Crystal record: TiMoN (P4/nmm)

This crystal was built from TiVN (P4/nmm; itself a constructed crystal) by replacing V by Mo.

How was it computed?
Structure relaxed by r2SCAN in our DFT code. Relaxed separately: the hybrid HSE06 (our DFT code), PBEsol (our DFT code) and the machine-learned potential PET-OMat-S.

Computing times, on virtual CPUs of a shared Intel Xeon server
Method | k-points | One run
r2SCAN (our DFT code) | 12×12×5 | 49 s on 1 CPU
r2SCAN (VASP) | 12×12×5 | not given
PBEsol (our DFT code) | 12×12×5 | 40 s on 1 CPU
r2SCAN+rVV10 (our DFT code) | 12×12×5 | 35 s on 1 CPU
HSE06 (our DFT code) | 10×10×4 | 96 s on 2 CPUs
HISS (our DFT code) | 10×10×4 | 70 s on 2 CPUs
PET-OMat-S | n/a | 1 s on 1 CPU
PBEsol+DMFT (w2dynamics) | 18×18×8 | not given
One run is the wall time to compute the 6-atom cell from scratch, at fixed geometry with those k-points, plus any analysis of its bands, orbitals and charges, which differs between methods. DMFT's k-points and times are for primitive cells, which can have fewer atoms, and one run covers its bands and all the iterations of its loop.

HSE06 tends to make a metal's bands too wide and its moments too large, so a GGA is often nearer to measurement. The density of states is a broadened average over interpolated bands, and can be 20% or more from the value at the Fermi level itself.

Where are the atoms?
{"space_group": "P4/nmm (No. 129, origin choice 1)", "abc_angstrom": [3.053, 3.053, 7.589], "angles": [90, 90, 90], "sites": [["N", "2c", 0, 0.5, 0.1295], ["Ti", "2c", 0.5, 0, 0.1417], ["Mo", "2c", 0, 0.5, 0.4071]]}

What does the calculation predict?
Property | r2SCAN | HSE06 | PBEsol | PET-OMat-S
Formation energy (eV/atom) | −1.186 | −1.121 | −1.186 | −1.071
Volume per atom (Å³) | 11.79 | 11.58 | 11.58 | 11.97
Bulk modulus (GPa) | n/a | 276 | 264 | 239
Density of states at E_F (states/eV per atom) | 0.56 | 0.38 | 0.62 | n/a
Shear modulus (GPa) | n/a | 151 | 127 | 120
Debye temperature from elasticity (K) | n/a | 655 | 604 | 589
Highest phonon at Γ (cm⁻¹) | 619 | 634 | 634 | 614

It has no band gap in r2SCAN, and the states at the Fermi level are mainly Mo d and Ti d. It has none in HSE06 or HISS either. Dynamical mean-field theory (PBEsol+DMFT in w2dynamics; U = 3.7 eV and J = 0.53 eV on Mo d; U = 4.6 eV and J = 0.57 eV on Ti d; a static U of 6 eV on N p) describes the paramagnet at 600 K. Such results depend on U and J, and some true Mott insulators stay metals. The paramagnet is a Fermi liquid. It has a mass enhancement of 1.1 and no large unscreened d moment.

What is known of its stability?
At 0 K, r2SCAN finds no imaginary vibration at the zone centre.